Crystal record: CdInNH2 (P-6m2)

This crystal was modelled from CaScNH2 (P-6m2; itself a randomly generated crystal) by replacing Sc by In, then replacing Ca by Cd.

Structure relaxed by rev-vdW-DF2 in the program VASP.

Computing times, on virtual CPUs of a shared server
Method | k-points | One run
rev-vdW-DF2 (VASP) | 13×13×5 | 2.8 min on 1 CPU
TPSS (VASP) | 13×13×5 | 7.3 min on 1 CPU
One run is the wall time to compute the 5-atom cell from scratch, at fixed geometry with those k-points, plus any analysis of its bands, orbitals and charges, which differs between methods.

A machine-learned potential finds that this structure, once disturbed, distorts and gains at least 452 meV per atom. The density of states is a broadened average over interpolated bands, and can be 20% or more from the value at the Fermi level itself.

The crystal is hexagonal (P-6m2). Its primitive cell in extended XYZ format, in Å:
5
Lattice="3.4949 0 0 -1.7474 3.0266 0 0 0 7.4903" pbc="T T T"
H 0 0 4.958
H 0 0 2.533
N 0 0 0
Cd 1.747 1.009 3.745
In 0 2.018 0

Formation energy (eV/atom): rev-vdW-DF2 gives 0.724
Volume per atom (Å³): rev-vdW-DF2 gives 15.85
Density of states at E_F (states/eV per atom): rev-vdW-DF2 gives 0.33

It has no band gap in rev-vdW-DF2, and the states at the Fermi level are mainly Cd s, N p and H s.

In rev-vdW-DF2 it is unstable against its elements.